Relaxed structures: F-43m BeSe(100) on I-4 Cu2ZnSnS4(001)

4 cells of BeSe(100) on 2 of Cu2ZnSnS4(001), with [01-1] along [110]; the film is strained by +4.7% and +4.7% in the plane and −3.9% along its normal. The learned potential PET-MAD placed the film on the substrate, for up to three pairs of terminations. DFT then relaxed up to 6 Å on each side of the interface, with the rest of the substrate held and the rest of the film rigid, and the same atoms of each slab alone.

The interface (28 Be, 20 Cu, 40 S, 28 Se, 10 Sn and 10 Zn atoms), relaxed in r2SCAN+rVV10:
136
Lattice="5.3958 5.3958 0 -5.3958 5.3958 0 0 0 56" pbc="T T F"
Sn -2.011 4.812 6.61
Cu -0.123 2.827 7.529
S 1.45 4.235 7.728
S 3.944 6.588 7.729
S -4.053 4.078 7.83
S -1.204 6.821 7.811
Zn 2.673 2.724 8.9
Cu 0.039 0.102 9.001
Zn 2.616 7.963 8.985
Cu -0.026 5.345 9.062
S 4.023 4.155 10.345
S -1.45 4.073 10.416
S 1.371 6.588 10.435
S -3.949 6.685 10.4
Sn 0.007 2.693 11.742
Sn -0.009 8.102 11.726
Cu -2.689 5.389 11.784
Cu 2.738 5.356 11.778
S -3.968 4.091 13.176
S 1.427 4.091 13.176
S -1.427 6.701 13.176
S 3.968 6.701 13.176
Zn 0 0 14.476
Cu -2.698 2.698 14.476
Cu 2.698 2.698 14.476
Zn 0 5.396 14.476
S 1.305 1.427 15.776
S -1.305 3.968 15.776
S 1.305 6.823 15.776
S -1.305 9.364 15.776
Cu 0 2.698 17.168
Sn -2.698 5.396 17.168
Sn 2.698 5.396 17.168
Cu 0 8.094 17.168
S -1.27 1.393 18.56
S 1.27 4.003 18.56
S -1.27 6.789 18.56
S 1.27 9.399 18.56
Cu 0 0 19.86
Zn -2.698 2.698 19.86
Zn 2.698 2.698 19.86
Cu 0 5.396 19.86
S -1.393 4.125 21.16
S 4.003 4.125 21.16
S -4.003 6.666 21.16
S 1.393 6.666 21.16
Sn 0 2.698 22.553
Cu -2.698 5.396 22.553
Cu 2.698 5.396 22.553
Sn 0 8.094 22.553
S -3.968 4.091 23.945
S 1.427 4.091 23.945
S -1.427 6.701 23.945
S 3.968 6.701 23.945
Zn 0 0 25.245
Cu -2.698 2.698 25.245
Cu 2.698 2.698 25.245
Zn 0 5.396 25.245
S 1.305 1.427 26.545
S -1.305 3.968 26.545
S 1.305 6.823 26.545
S -1.305 9.364 26.545
Cu 0 2.698 27.904
Sn -2.698 5.396 27.946
Sn 2.698 5.396 27.945
Cu 0 8.094 27.92
S -1.256 1.425 29.305
S 1.253 3.974 29.305
S -1.244 6.791 29.33
S 1.241 9.399 29.329
Zn 2.795 2.797 30.597
Cu 0.049 5.417 30.628
Cu 5.346 5.379 30.628
Zn 2.599 7.999 30.597
S -1.463 4.19 31.871
S -3.934 6.606 31.871
S 3.991 4.141 31.979
S 1.4 6.657 31.98
Be 2.696 5.4 32.929
Sn -0.001 2.7 33.112
Cu -0.003 8.098 33.062
Be -2.699 5.397 33.272
Se -4.008 4.088 34.49
Se -1.391 6.708 34.49
Se 1.47 4.186 34.582
Se 3.924 6.612 34.583
Be -2.762 2.778 35.759
Be -5.314 5.332 35.764
Be -0.085 5.463 35.763
Be -2.638 8.018 35.759
Se 1.339 1.362 37.007
Se -1.341 4.038 37.007
Se 1.333 6.761 36.995
Se -1.337 9.43 36.996
Be -0.002 2.699 38.243
Be -2.7 5.397 38.232
Be 2.695 5.397 38.231
Be -0.003 8.095 38.249
Se 1.347 4.048 39.479
Se -1.351 6.745 39.479
Se 4.045 6.745 39.479
Se 1.347 9.443 39.479
Be 2.696 2.699 40.718
Be -0.002 5.396 40.718
Be 5.394 5.397 40.718
Be 2.696 8.094 40.718
Se 1.347 1.35 41.956
Se -1.351 4.048 41.956
Se 4.045 4.048 41.956
Se 1.347 6.745 41.956
Be -0.002 2.699 43.195
Be -2.7 5.396 43.195
Be 2.696 5.396 43.195
Be -0.002 8.094 43.195
Se 1.347 4.048 44.434
Se -1.351 6.745 44.434
Se 4.045 6.745 44.434
Se 1.347 9.443 44.434
Be -0.001 0.002 45.658
Be -2.699 2.7 45.663
Be 2.696 2.7 45.663
Be -0.001 5.397 45.658
Se -1.348 4.051 46.893
Se 4.048 4.051 46.893
Se -4.046 6.743 46.894
Se 1.35 6.743 46.894
Be -0.002 2.697 48.154
Be -2.7 5.394 48.159
Be 2.696 5.394 48.159
Be -0.002 8.093 48.154
Be 0.001 0.001 49.447
Se 1.424 3.966 49.434
Be 0.001 5.397 49.447
Se -1.429 6.822 49.434
Se 3.967 6.822 49.434
Se 1.424 9.362 49.434

The strained slab of F-43m BeSe(100) alone (28 Be and 28 Se atoms), relaxed in r2SCAN+rVV10:
56
Lattice="5.3958 5.3958 0 -5.3958 5.3958 0 0 0 28" pbc="T T F"
Se -1.275 1.426 6.487
Se 1.268 3.969 6.488
Be -2.702 5.396 6.454
Be 2.695 5.394 6.452
Se -1.275 6.822 6.488
Se 1.268 9.364 6.488
Be 2.694 2.697 7.782
Be -0.004 5.395 7.782
Be 5.392 5.395 7.781
Be 2.694 8.093 7.782
Se 1.345 1.349 9.047
Se -1.351 4.045 9.047
Se 4.045 4.045 9.047
Se 1.345 6.744 9.047
Be -0.003 2.697 10.283
Be -2.7 5.395 10.281
Be 2.695 5.395 10.281
Be -0.003 8.093 10.283
Se 1.347 4.045 11.517
Se -1.351 6.743 11.517
Se 4.045 6.743 11.517
Se 1.347 9.441 11.517
Be 2.696 2.696 12.756
Be -0.002 5.394 12.756
Be 5.394 5.394 12.756
Be 2.696 8.092 12.756
Se 1.347 1.347 13.995
Se -1.351 4.045 13.995
Se 4.045 4.045 13.995
Se 1.347 6.743 13.995
Be -0.002 2.696 15.233
Be -2.7 5.394 15.233
Be 2.696 5.394 15.233
Be -0.002 8.092 15.233
Se 1.347 4.045 16.472
Se -1.351 6.743 16.472
Se 4.045 6.743 16.472
Se 1.347 9.441 16.472
Be 0 -0.001 17.697
Be 2.697 2.698 17.701
Be 0 5.395 17.697
Be 2.697 8.094 17.701
Se -1.348 4.048 18.931
Se 4.048 4.048 18.931
Se -4.046 6.741 18.932
Se 1.35 6.741 18.932
Be -0.002 2.695 20.193
Be -2.7 5.392 20.197
Be 2.696 5.392 20.197
Be -0.002 8.091 20.193
Se 1.424 3.964 21.473
Be -5.395 5.395 21.485
Be 0.001 5.395 21.485
Se -1.428 6.82 21.472
Se 3.968 6.82 21.472
Se 1.424 9.36 21.473

The interface (28 Be, 20 Cu, 40 S, 28 Se, 10 Sn and 10 Zn atoms), relaxed in r2SCAN+rVV10:
136
Lattice="5.3958 5.3958 0 -5.3958 5.3958 0 0 0 56" pbc="T T F"
Cu 2.668 2.717 6.79
Zn 0.033 10.752 6.962
S 1.276 6.786 7.345
S -1.291 3.991 7.35
S 1.306 1.464 7.745
S -1.312 9.31 7.741
Sn -2.445 5.202 8.937
Sn 2.458 5.595 8.928
Cu -0.228 2.874 8.962
Cu 0.237 7.917 8.959
S -1.304 1.371 10.334
S 1.247 4.002 10.331
S -1.238 6.794 10.337
S 1.303 9.428 10.33
Zn -2.701 2.701 11.64
Zn 2.698 2.699 11.611
Cu 5.391 5.397 11.623
Cu 0.001 5.392 11.654
S -1.393 4.125 12.93
S 4.003 4.125 12.93
S -4.003 6.666 12.93
S 1.393 6.666 12.93
Sn 0 2.698 14.323
Cu -2.698 5.396 14.323
Cu 2.698 5.396 14.323
Sn 0 8.094 14.323
S -3.968 4.091 15.715
S 1.427 4.091 15.715
S -1.427 6.701 15.715
S 3.968 6.701 15.715
Zn 0 0 17.015
Cu -2.698 2.698 17.015
Cu 2.698 2.698 17.015
Zn 0 5.396 17.015
S 1.305 1.427 18.315
S -1.305 3.968 18.315
S 1.305 6.823 18.315
S -1.305 9.364 18.315
Cu 0 2.698 19.707
Sn -2.698 5.396 19.707
Sn 2.698 5.396 19.707
Cu 0 8.094 19.707
S -1.27 1.393 21.099
S 1.27 4.003 21.099
S -1.27 6.789 21.099
S 1.27 9.399 21.099
Cu 0 0 22.399
Zn -2.698 2.698 22.399
Zn 2.698 2.698 22.399
Cu 0 5.396 22.399
S -1.393 4.125 23.699
S 4.003 4.125 23.699
S -4.003 6.666 23.699
S 1.393 6.666 23.699
Sn 0 2.698 25.092
Cu -2.698 5.396 25.092
Cu 2.698 5.396 25.092
Sn 0 8.094 25.092
S -3.968 4.091 26.484
S 1.427 4.091 26.484
S -1.427 6.701 26.484
S 3.968 6.701 26.484
Cu 2.698 2.698 27.79
Zn -0.001 5.395 27.775
Zn 5.395 5.395 27.769
Cu 2.697 8.093 27.794
S 1.291 1.42 29.069
S -1.299 3.977 29.085
S 1.296 6.815 29.085
S -1.293 9.371 29.069
Cu 0.008 2.698 30.467
Sn -2.673 5.43 30.468
Sn 2.67 5.361 30.467
Cu -0.01 8.092 30.467
S -1.383 1.497 31.835
S 1.377 9.296 31.836
S 1.342 3.902 31.866
S -1.348 6.891 31.866
Be 2.694 2.699 33.015
Cu -0.003 5.396 32.979
Zn 5.392 5.396 33.074
Be 2.694 8.094 33.117
Se -1.397 3.996 34.331
Se 1.389 6.797 34.331
Se 1.421 1.433 34.36
Se -1.428 9.359 34.36
Be -0.031 2.726 35.575
Be -2.674 5.369 35.571
Be 2.667 5.424 35.57
Be 0.024 8.067 35.577
Se 1.331 4.064 36.809
Se -1.339 6.73 36.811
Se 4.056 6.731 36.809
Se 1.333 9.457 36.81
Be 2.694 2.7 38.04
Be 2.695 8.095 38.039
Be -0.003 5.397 38.058
Be 5.393 5.397 38.055
Se 1.346 1.35 39.286
Se -1.352 4.048 39.286
Se 4.044 4.048 39.286
Se 1.346 6.746 39.286
Be -0.003 2.699 40.525
Be -2.701 5.397 40.525
Be 2.695 5.397 40.525
Be -0.003 8.095 40.525
Se 1.346 4.048 41.764
Se -1.352 6.746 41.764
Se 4.044 6.745 41.764
Se 1.346 9.443 41.764
Be 2.695 2.699 43.002
Be -0.003 5.397 43.002
Be 5.393 5.397 43.002
Be 2.695 8.095 43.002
Se 1.346 1.35 44.241
Se -1.352 4.048 44.241
Se 4.044 4.048 44.241
Se 1.346 6.746 44.241
Be -0.001 2.7 45.466
Be -2.7 5.398 45.47
Be 2.696 5.398 45.47
Be -0.001 8.095 45.466
Se -1.349 1.353 46.7
Se 1.349 4.045 46.701
Se -1.349 6.749 46.7
Se 1.349 9.441 46.701
Be 2.695 2.696 47.966
Be -0.003 5.395 47.962
Be 5.393 5.395 47.962
Be 2.695 8.092 47.966
Se -1.429 4.125 49.241
Se 3.967 4.125 49.241
Se -3.973 6.664 49.241
Se 1.423 6.664 49.241
Be 0 2.699 49.254
Be 0 8.095 49.254

The interface (28 Be, 20 Cu, 40 S, 28 Se, 10 Sn and 10 Zn atoms), relaxed in r2SCAN+rVV10:
136
Lattice="5.3958 5.3958 0 -5.3958 5.3958 0 0 0 60.48" pbc="T T F"
Sn -2.011 4.812 7.58
Cu -0.123 2.827 8.499
S 1.45 4.235 8.698
S 3.944 6.588 8.699
S -4.053 4.078 8.8
S -1.204 6.821 8.781
Zn 2.673 2.724 9.87
Cu 0.039 0.102 9.971
Cu -0.026 5.345 10.032
Zn 2.616 7.963 9.955
S 4.023 4.155 11.316
S -1.45 4.073 11.386
S 1.371 6.588 11.405
S -3.949 6.685 11.37
Sn 0.007 2.693 12.712
Cu 2.738 5.356 12.748
Sn -0.009 8.102 12.696
Cu -2.689 5.389 12.754
S -3.968 4.091 14.146
S 1.427 4.091 14.146
S -1.427 6.701 14.146
S 3.968 6.701 14.146
Zn 0 0 15.446
Cu -2.698 2.698 15.446
Cu 2.698 2.698 15.446
Zn 0 5.396 15.446
S 1.305 1.427 16.746
S -1.305 3.968 16.746
S 1.305 6.823 16.746
S -1.305 9.364 16.746
Cu 0 2.698 18.138
Sn -2.698 5.396 18.138
Sn 2.698 5.396 18.138
Cu 0 8.094 18.138
S -1.27 1.393 19.531
S 1.27 4.003 19.531
S -1.27 6.789 19.531
S 1.27 9.399 19.531
Cu 0 0 20.83
Zn -2.698 2.698 20.83
Zn 2.698 2.698 20.83
Cu 0 5.396 20.83
S -1.393 4.125 22.13
S 4.003 4.125 22.13
S -4.003 6.666 22.13
S 1.393 6.666 22.13
Sn 0 2.698 23.523
Cu -2.698 5.396 23.523
Cu 2.698 5.396 23.523
Sn 0 8.094 23.523
S -3.968 4.091 24.915
S 1.427 4.091 24.915
S -1.427 6.701 24.915
S 3.968 6.701 24.915
Zn 0 0 26.215
Cu -2.698 2.698 26.215
Cu 2.698 2.698 26.215
Zn 0 5.396 26.215
S 1.305 1.427 27.515
S -1.305 3.968 27.515
S 1.305 6.823 27.515
S -1.305 9.364 27.515
Cu 0.02 2.72 28.804
Sn 2.701 5.395 28.889
Sn -2.698 5.396 29.002
Cu -0.045 8.045 28.958
S -1.204 1.411 30.158
S 1.235 3.982 30.207
S 1.228 9.33 30.386
S -1.251 6.804 30.495
Cu 5.31 5.39 31.598
Zn 2.732 7.945 31.557
Zn 2.67 2.884 31.667
Cu 0.144 5.39 31.68
S -1.283 3.907 32.911
S 3.529 4.708 32.892
S 1.947 6.177 32.891
S -4.033 6.726 32.889
Cu -3.068 4.917 33.647
Sn -0.485 2.01 34.407
Se 0.94 9.215 35.25
Se 1.193 4.026 35.388
Be -0.055 10.717 36.392
Be 2.154 8.329 36.677
Be 0.091 5.023 36.839
Be 2.193 3.003 36.899
Se 1.158 1.284 37.827
Se -1.606 3.996 37.83
Se 3.869 4.081 37.818
Se 1.131 6.706 37.859
Be -0.226 2.622 39.075
Be -2.909 5.369 39.101
Be 2.51 5.365 39.097
Be -0.235 8.078 39.079
Se 1.128 4.001 40.318
Se -1.561 6.716 40.33
Se 3.835 6.707 40.34
Se 1.135 9.406 40.331
Be 2.484 2.661 41.568
Be -0.214 5.359 41.568
Be 5.182 5.359 41.568
Be 2.484 8.056 41.568
Se 1.135 1.312 42.806
Se -1.563 4.01 42.806
Se 3.833 4.01 42.806
Se 1.135 6.708 42.806
Be -0.214 2.661 44.045
Be -2.912 5.359 44.045
Be 2.484 5.359 44.045
Be -0.214 8.056 44.045
Se 1.135 4.01 45.284
Se -1.563 6.707 45.284
Se 3.833 6.707 45.284
Se 1.135 9.405 45.284
Be 2.484 2.661 46.522
Be -0.214 5.359 46.522
Be 5.182 5.359 46.522
Be 2.484 8.056 46.522
Se 1.136 1.311 47.738
Se 1.136 6.707 47.738
Se -1.562 4.01 47.756
Se 3.834 4.01 47.756
Be -0.194 2.641 48.978
Be -2.931 5.378 48.978
Be 2.465 5.378 48.978
Be -0.194 8.037 48.978
Se 1.136 4.01 50.227
Se -1.562 6.708 50.226
Se 3.834 6.708 50.226
Se 1.136 9.406 50.227
Be -2.55 3.021 51.309
Be 2.846 3.021 51.309
Be -0.577 4.996 51.31
Be 4.819 4.996 51.31
Se -1.571 4.015 52.822
Se 3.825 4.015 52.822

The strained slab of F-43m BeSe(100) alone (28 Be and 28 Se atoms), relaxed in r2SCAN+rVV10:
56
Lattice="5.3958 5.3958 0 -5.3958 5.3958 0 0 0 30.72" pbc="T T F"
Se 1.136 3.954 6.563
Se 1.136 9.35 6.563
Be 2.127 2.963 8.059
Be 0.146 4.945 8.059
Be 2.127 8.359 8.059
Be 0.145 10.34 8.059
Se 1.136 1.256 9.158
Se -1.562 3.954 9.158
Se 3.834 3.954 9.158
Se 1.136 6.652 9.158
Be -0.235 2.583 10.414
Be -2.89 5.324 10.414
Be 2.506 5.324 10.414
Be -0.235 7.979 10.414
Se 1.135 3.954 11.639
Se 1.135 9.35 11.639
Se -1.563 6.652 11.66
Se 3.833 6.652 11.66
Be 2.483 2.604 12.883
Be -0.214 5.302 12.883
Be 5.181 5.302 12.883
Be 2.483 8 12.883
Se 1.135 1.255 14.122
Se -1.563 3.953 14.122
Se 3.833 3.953 14.122
Se 1.135 6.651 14.122
Be -0.214 2.604 15.361
Be -2.912 5.302 15.361
Be 2.483 5.302 15.361
Be -0.214 8 15.361
Se 1.135 3.953 16.6
Se -1.563 6.651 16.6
Se 3.833 6.651 16.6
Se 1.135 9.349 16.6
Be 2.483 2.604 17.838
Be -0.214 5.302 17.838
Be 5.181 5.302 17.838
Be 2.483 8 17.838
Se 1.136 1.255 19.054
Se -1.562 3.953 19.072
Se 3.834 3.953 19.072
Se 1.136 6.651 19.054
Be -0.194 2.585 20.294
Be -2.931 5.322 20.294
Be 2.465 5.322 20.294
Be -0.194 7.981 20.294
Se 1.135 3.954 21.543
Se -1.562 6.651 21.542
Se 3.833 6.651 21.542
Se 1.135 9.349 21.543
Be -2.55 2.965 22.625
Be 2.846 2.965 22.625
Be -0.577 4.939 22.626
Be 4.819 4.939 22.626
Se -1.571 3.959 24.138
Se 3.825 3.959 24.138
